Relaxed structures: Cm AlGa3N4(010) [wurtzite (11-20)] on F-43m ZnS(110)

2 cells of AlGa3N4(010) on 6 of ZnS(110), with [101] along [001]; the film is strained by +4.5% and +4.0% in the plane and −2.0% along its normal. The learned potential PET-MAD placed the film on the substrate, for up to three pairs of terminations. DFT then relaxed up to 6 Å on each side of the interface, with the rest of the substrate held and the rest of the film rigid, and the same atoms of each slab alone.

The interface (24 Al, 72 Ga, 96 N, 60 S and 60 Zn atoms), relaxed in r2SCAN+rVV10:
312
Lattice="0 10.7409 0 -11.3925 0 0 0 0 50.4" pbc="T T F"
S -7.597 4.121 7.144
S -3.799 4.121 7.144
S -0.002 4.121 7.144
S -7.597 9.491 7.144
S -3.799 9.491 7.144
S -0.002 9.491 7.144
Zn -9.497 3.067 7.71
Zn -5.699 3.067 7.71
Zn -1.902 3.067 7.71
Zn -9.497 8.438 7.71
Zn -5.699 8.438 7.71
Zn -1.902 8.438 7.71
Zn -11.391 5.366 9.085
Zn -7.593 5.366 9.085
Zn -3.796 5.366 9.085
Zn -11.391 10.737 9.085
Zn -7.593 10.737 9.085
Zn -3.796 10.737 9.085
S -9.493 1.343 9.186
S -5.695 1.343 9.186
S -1.898 1.343 9.186
S -9.493 6.714 9.186
S -5.695 6.714 9.186
S -1.898 6.714 9.186
S -11.391 4.047 11.043
S -7.594 4.047 11.043
S -3.796 4.047 11.043
S -11.391 9.418 11.043
S -7.594 9.418 11.043
S -3.796 9.418 11.043
Zn -9.493 2.696 11.092
Zn -5.695 2.696 11.092
Zn -1.898 2.696 11.092
Zn -9.493 8.066 11.092
Zn -5.695 8.066 11.092
Zn -1.898 8.066 11.092
Zn -7.595 0 12.963
Zn -3.797 0 12.963
Zn 0 0 12.963
S -9.494 1.343 12.963
S -5.696 1.343 12.963
S -1.899 1.343 12.963
Zn -7.595 5.37 12.963
Zn -3.797 5.37 12.963
Zn 0 5.37 12.963
S -9.494 6.713 12.963
S -5.696 6.713 12.963
S -1.899 6.713 12.963
Zn -9.494 2.685 14.862
Zn -5.696 2.685 14.862
Zn -1.899 2.685 14.862
S -7.595 4.028 14.862
S -3.797 4.028 14.862
S 0 4.028 14.862
Zn -9.494 8.056 14.862
Zn -5.696 8.056 14.862
Zn -1.899 8.056 14.862
S -7.595 9.398 14.862
S -3.797 9.398 14.862
S 0 9.398 14.862
Zn -7.595 0 16.761
Zn -3.797 0 16.761
Zn 0 0 16.761
S -9.494 1.343 16.761
S -5.696 1.343 16.761
S -1.899 1.343 16.761
Zn -7.595 5.37 16.761
Zn -3.797 5.37 16.761
Zn 0 5.37 16.761
S -9.494 6.713 16.761
S -5.696 6.713 16.761
S -1.899 6.713 16.761
Zn -9.494 2.685 18.659
Zn -5.696 2.685 18.659
Zn -1.899 2.685 18.659
S -7.595 4.028 18.659
S -3.797 4.028 18.659
S 0 4.028 18.659
Zn -9.494 8.056 18.659
Zn -5.696 8.056 18.659
Zn -1.899 8.056 18.659
S -7.595 9.398 18.659
S -3.797 9.398 18.659
S 0 9.398 18.659
S -9.496 1.298 20.539
S -5.703 1.276 20.491
Zn -3.719 5.405 20.547
S -5.704 6.65 20.49
S -9.493 6.666 20.535
Zn -3.723 0.023 20.555
Zn -0.059 0.006 20.558
S -1.888 1.403 20.594
Zn -7.606 5.322 20.604
Zn -0.058 5.378 20.558
S -1.882 6.782 20.598
Zn -7.609 10.691 20.607
Zn -5.71 2.863 22.114
Zn -5.726 8.231 22.123
Zn -9.472 2.797 22.264
Zn -9.464 8.166 22.259
S -3.782 4.018 22.387
S -0.022 3.976 22.409
S -3.79 9.374 22.4
S -0.014 9.35 22.413
S -7.592 4.104 22.61
S -7.597 9.488 22.611
Zn -1.943 2.542 22.69
Zn -1.936 7.912 22.702
S -1.971 0.635 24.148
S -5.333 7.105 24.138
S -5.277 1.79 24.157
S -1.978 6.002 24.161
Zn -10.936 5.17 24.299
Zn -10.936 10.589 24.276
S -9.739 1.857 24.436
Zn -4.161 5.128 24.435
S -9.751 7.179 24.393
Zn -4.161 10.523 24.417
Zn -7.52 2.104 24.61
Zn -7.555 7.42 24.643
N -5.085 4.646 26.218
N -10.894 4.74 26.248
N -5.076 10.066 26.195
N -10.879 10.162 26.221
Al -5.203 2.768 26.33
Ga -5.172 8.138 26.306
Ga -1.247 0.328 26.382
Al -10.86 2.878 26.388
Ga -1.235 5.712 26.381
Ga -10.857 8.253 26.366
N -6.933 2.044 26.507
N -1.097 2.177 26.544
N -6.967 7.412 26.539
Ga -6.754 0.148 26.576
Ga -6.74 5.52 26.577
N -1.141 7.56 26.584
Ga -9.862 0.159 27.709
Ga -9.865 5.516 27.717
Ga -4.098 0.126 27.776
N -4.16 2.141 27.782
N -9.838 2.17 27.848
Ga -2.245 2.856 27.815
N -7.986 4.78 27.798
N -2.291 4.844 27.793
Ga -4.101 5.479 27.785
N -9.762 7.511 27.839
N -4.074 7.49 27.775
Al -2.235 8.219 27.838
N -7.986 10.111 27.794
N -2.296 10.173 27.793
Ga -8.004 2.788 27.897
Al -7.991 8.153 27.897
N -10.838 4.793 29.321
N -5.15 4.777 29.33
N -10.832 10.208 29.313
N -5.144 10.193 29.324
Ga -7.012 0.13 29.417
Ga -1.313 0.159 29.368
N -6.946 2.134 29.427
N -1.279 2.16 29.434
Al -10.847 2.813 29.366
Al -5.12 2.796 29.358
Ga -7.01 5.517 29.413
Ga -1.308 5.545 29.366
N -7.021 7.534 29.431
N -1.352 7.558 29.445
Ga -10.85 8.185 29.358
Ga -5.123 8.175 29.354
Ga -9.881 0.148 30.889
Ga -4.163 0.147 30.903
N -9.888 2.177 30.916
N -4.192 2.174 30.912
Ga -7.994 2.816 30.936
Ga -2.291 2.829 30.931
N -8.009 4.824 30.917
N -2.305 4.835 30.908
Ga -9.885 5.502 30.893
Ga -4.168 5.497 30.907
N -9.817 7.521 30.916
N -4.122 7.52 30.91
Al -7.993 8.18 30.938
Al -2.292 8.194 30.938
N -8.016 10.147 30.914
N -2.313 10.159 30.907
Ga -7.027 0.131 32.462
Ga -1.331 0.131 32.462
N -6.971 2.151 32.462
N -1.274 2.151 32.462
Al -10.832 2.813 32.462
Al -5.135 2.813 32.462
N -10.856 4.776 32.461
N -5.16 4.776 32.461
Ga -7.012 5.52 32.462
Ga -1.316 5.52 32.462
N -7.04 7.551 32.462
N -1.343 7.551 32.462
Ga -10.837 8.198 32.462
Ga -5.141 8.198 32.462
N -10.85 10.204 32.462
N -5.154 10.204 32.462
Ga -9.86 0.149 34.011
Ga -4.164 0.149 34.011
N -9.888 2.18 34.011
N -4.192 2.18 34.011
Ga -7.989 2.827 34.011
Ga -2.292 2.827 34.011
N -8.002 4.833 34.01
N -2.306 4.833 34.01
Ga -9.875 5.501 34.011
Ga -4.179 5.501 34.011
N -9.819 7.521 34.011
N -4.123 7.521 34.011
Al -7.983 8.183 34.011
Al -2.287 8.183 34.011
N -8.008 10.146 34.01
N -2.312 10.146 34.01
Ga -7.027 0.131 35.559
Ga -1.331 0.131 35.559
N -6.971 2.151 35.56
N -1.274 2.151 35.56
Al -10.832 2.813 35.56
Al -5.135 2.813 35.56
N -10.856 4.776 35.559
N -5.16 4.776 35.559
Ga -7.012 5.52 35.559
Ga -1.316 5.52 35.559
N -7.04 7.551 35.56
N -1.343 7.551 35.56
Ga -10.837 8.198 35.56
Ga -5.141 8.198 35.56
N -10.85 10.204 35.559
N -5.154 10.204 35.559
Ga -9.86 0.149 37.108
Ga -4.164 0.149 37.108
N -9.888 2.18 37.109
N -4.192 2.18 37.109
Ga -7.989 2.827 37.108
Ga -2.292 2.827 37.108
N -8.002 4.833 37.108
N -2.306 4.833 37.108
Ga -9.875 5.501 37.108
Ga -4.179 5.501 37.108
N -9.819 7.521 37.108
N -4.123 7.521 37.108
Al -7.983 8.183 37.109
Al -2.287 8.183 37.109
N -8.008 10.146 37.108
N -2.312 10.146 37.108
Ga -7.027 0.131 38.657
Ga -1.331 0.131 38.657
N -6.971 2.151 38.657
N -1.274 2.151 38.657
Al -10.832 2.813 38.657
Al -5.135 2.813 38.657
N -10.856 4.776 38.656
N -5.16 4.776 38.656
Ga -7.012 5.52 38.657
Ga -1.316 5.52 38.657
N -7.04 7.551 38.657
N -1.343 7.551 38.657
Ga -10.837 8.198 38.657
Ga -5.141 8.198 38.657
N -10.85 10.204 38.656
N -5.154 10.204 38.656
Ga -9.861 0.147 40.184
Ga -4.165 0.147 40.184
N -9.9 2.181 40.195
N -4.204 2.181 40.195
Ga -7.992 2.824 40.177
Ga -2.296 2.824 40.177
N -7.989 4.837 40.212
N -2.292 4.837 40.212
Ga -9.865 5.507 40.176
Ga -4.168 5.507 40.176
N -9.823 7.53 40.2
N -4.126 7.53 40.2
Al -7.986 8.192 40.175
Al -2.289 8.192 40.175
N -7.997 10.161 40.206
N -2.301 10.161 40.206
Ga -7.003 0.128 41.82
Ga -1.307 0.128 41.82
N -6.956 2.148 41.778
N -1.26 2.148 41.778
Al -10.845 2.807 41.788
Al -5.149 2.807 41.788
N -10.853 4.773 41.785
N -5.157 4.773 41.785
Ga -6.991 5.511 41.818
Ga -1.295 5.511 41.818
N -7.035 7.536 41.763
N -1.339 7.536 41.763
Ga -10.857 8.186 41.808
Ga -5.16 8.186 41.808
N -10.859 10.191 41.787
N -5.163 10.191 41.787
Ga -8.186 2.952 43.043
Ga -2.489 2.952 43.043
Al -8.198 8.304 43.021
Al -2.502 8.304 43.021
Ga -9.647 0.266 43.058
Ga -3.95 0.266 43.058
Ga -9.662 5.627 43.052
Ga -3.965 5.627 43.052
N -9.832 2.099 43.188
N -4.136 2.099 43.188
N -9.784 7.455 43.228
N -4.088 7.455 43.228
N -8.053 10.084 43.23
N -2.356 10.084 43.23
N -8.02 4.777 43.274
N -2.324 4.777 43.274

The strained slab of Cm AlGa3N4(010) [wurtzite (11-20)] alone (24 Al, 72 Ga and 96 N atoms), relaxed in r2SCAN+rVV10:
192
Lattice="0 10.7409 0 -11.3925 0 0 0 0 30.24" pbc="T T F"
N -10.868 10.136 6.629
N -5.172 10.136 6.629
N -6.932 2.072 6.677
N -1.236 2.072 6.677
N -10.896 4.699 6.675
N -5.2 4.699 6.675
N -6.97 7.454 6.721
N -1.274 7.454 6.722
Ga -6.816 0.241 6.847
Ga -1.12 0.242 6.847
Ga -6.798 5.622 6.845
Ga -1.102 5.622 6.845
Al -11.043 2.918 6.875
Al -5.347 2.918 6.875
Ga -11.024 8.311 6.858
Ga -5.328 8.311 6.858
Ga -9.843 0.125 8.086
Ga -4.147 0.125 8.086
N -9.881 2.151 8.146
N -4.184 2.152 8.145
Ga -8.005 2.803 8.096
Ga -2.308 2.804 8.096
N -8.01 4.804 8.121
N -2.314 4.804 8.121
Ga -9.852 5.481 8.088
Ga -4.156 5.481 8.088
N -9.801 7.497 8.129
N -4.105 7.497 8.128
Al -7.992 8.161 8.114
Al -2.296 8.161 8.114
N -8.009 10.13 8.121
N -2.313 10.13 8.121
Ga -7.017 0.123 9.719
Ga -1.321 0.123 9.719
N -6.973 2.144 9.708
N -1.277 2.144 9.708
Al -10.834 2.807 9.729
Al -5.137 2.806 9.729
N -10.847 4.778 9.705
N -5.151 4.777 9.705
Ga -7.014 5.506 9.717
Ga -1.318 5.506 9.717
N -7.049 7.539 9.718
N -1.352 7.539 9.718
Ga -10.838 8.181 9.723
Ga -5.142 8.181 9.723
N -10.839 10.194 9.696
N -5.143 10.193 9.696
Ga -9.867 0.137 11.241
Ga -4.17 0.137 11.241
Ga -7.984 2.813 11.245
Ga -2.288 2.813 11.245
N -8.005 4.821 11.25
N -2.309 4.82 11.25
Ga -9.873 5.489 11.244
Ga -4.177 5.489 11.244
Al -7.985 8.177 11.25
Al -2.289 8.177 11.25
N -8.01 10.143 11.247
N -2.314 10.143 11.247
N -9.883 2.163 11.255
N -4.187 2.163 11.255
N -9.813 7.509 11.251
N -4.117 7.509 11.252
Ga -7.027 0.122 12.796
Ga -1.33 0.122 12.796
N -6.97 2.142 12.796
N -1.274 2.142 12.796
Al -10.831 2.804 12.796
Al -5.135 2.804 12.796
N -10.855 4.767 12.795
N -5.159 4.767 12.795
Ga -7.011 5.511 12.796
Ga -1.315 5.511 12.796
N -7.039 7.542 12.796
N -1.343 7.542 12.796
Ga -10.836 8.189 12.796
Ga -5.14 8.189 12.796
N -10.849 10.195 12.795
N -5.153 10.195 12.795
Ga -9.859 0.141 14.344
Ga -4.163 0.141 14.344
N -9.887 2.172 14.345
N -4.191 2.172 14.345
Ga -7.988 2.819 14.345
Ga -2.292 2.819 14.345
N -8.001 4.825 14.344
N -2.305 4.825 14.344
Ga -9.875 5.493 14.344
Ga -4.178 5.493 14.344
N -9.818 7.513 14.345
N -4.122 7.513 14.345
Al -7.983 8.175 14.345
Al -2.286 8.175 14.345
N -8.007 10.138 14.344
N -2.311 10.138 14.344
Ga -7.027 0.122 15.893
Ga -1.33 0.122 15.893
N -6.97 2.142 15.893
N -1.274 2.142 15.893
Al -10.831 2.804 15.893
Al -5.135 2.804 15.893
N -10.855 4.767 15.893
N -5.159 4.767 15.893
Ga -7.011 5.511 15.893
Ga -1.315 5.511 15.893
N -7.039 7.542 15.893
N -1.343 7.542 15.893
Ga -10.836 8.189 15.893
Ga -5.14 8.189 15.893
N -10.849 10.195 15.893
N -5.153 10.195 15.893
Ga -9.859 0.141 17.442
Ga -4.163 0.141 17.442
N -9.887 2.172 17.442
N -4.191 2.172 17.442
Ga -7.988 2.819 17.442
Ga -2.292 2.819 17.442
N -8.001 4.825 17.441
N -2.305 4.825 17.441
Ga -9.875 5.493 17.442
Ga -4.178 5.493 17.442
N -9.818 7.513 17.442
N -4.122 7.513 17.442
Al -7.983 8.175 17.442
Al -2.286 8.175 17.442
N -8.007 10.138 17.441
N -2.311 10.138 17.441
Ga -7.027 0.122 18.99
Ga -1.33 0.122 18.99
N -6.97 2.142 18.991
N -1.274 2.142 18.991
Al -10.831 2.804 18.991
Al -5.135 2.804 18.991
N -10.855 4.767 18.99
N -5.159 4.767 18.99
Ga -7.011 5.511 18.99
Ga -1.315 5.511 18.99
N -7.039 7.542 18.991
N -1.343 7.542 18.991
Ga -10.836 8.189 18.991
Ga -5.14 8.189 18.991
N -10.849 10.195 18.99
N -5.153 10.195 18.99
Ga -9.861 0.139 20.518
Ga -4.164 0.139 20.518
N -9.899 2.172 20.529
N -4.203 2.172 20.529
Ga -7.992 2.815 20.511
Ga -2.295 2.815 20.511
N -7.988 4.829 20.546
N -2.292 4.829 20.546
Ga -9.864 5.498 20.509
Ga -4.168 5.498 20.509
N -9.822 7.521 20.533
N -4.126 7.521 20.533
Al -7.985 8.184 20.509
Al -2.289 8.184 20.509
N -7.996 10.152 20.54
N -2.3 10.152 20.54
N -6.956 2.14 22.112
N -1.259 2.14 22.112
Al -10.844 2.799 22.121
Al -5.148 2.799 22.121
N -10.853 4.764 22.119
N -5.156 4.764 22.119
N -7.034 7.528 22.096
N -1.338 7.528 22.096
Ga -10.856 8.177 22.142
Ga -5.16 8.177 22.142
N -10.859 10.183 22.12
N -5.163 10.183 22.12
Ga -7.003 0.119 22.153
Ga -1.307 0.119 22.153
Ga -6.99 5.502 22.152
Ga -1.294 5.502 22.152
Ga -9.646 0.258 23.392
Ga -3.95 0.258 23.392
Ga -8.185 2.944 23.377
Ga -2.489 2.944 23.377
Ga -9.661 5.619 23.386
Ga -3.965 5.619 23.386
Al -8.197 8.295 23.355
Al -2.501 8.295 23.355
N -9.831 2.09 23.522
N -4.135 2.09 23.522
N -8.019 4.769 23.608
N -2.323 4.769 23.608
N -9.783 7.447 23.562
N -4.087 7.447 23.562
N -8.052 10.076 23.564
N -2.356 10.076 23.564
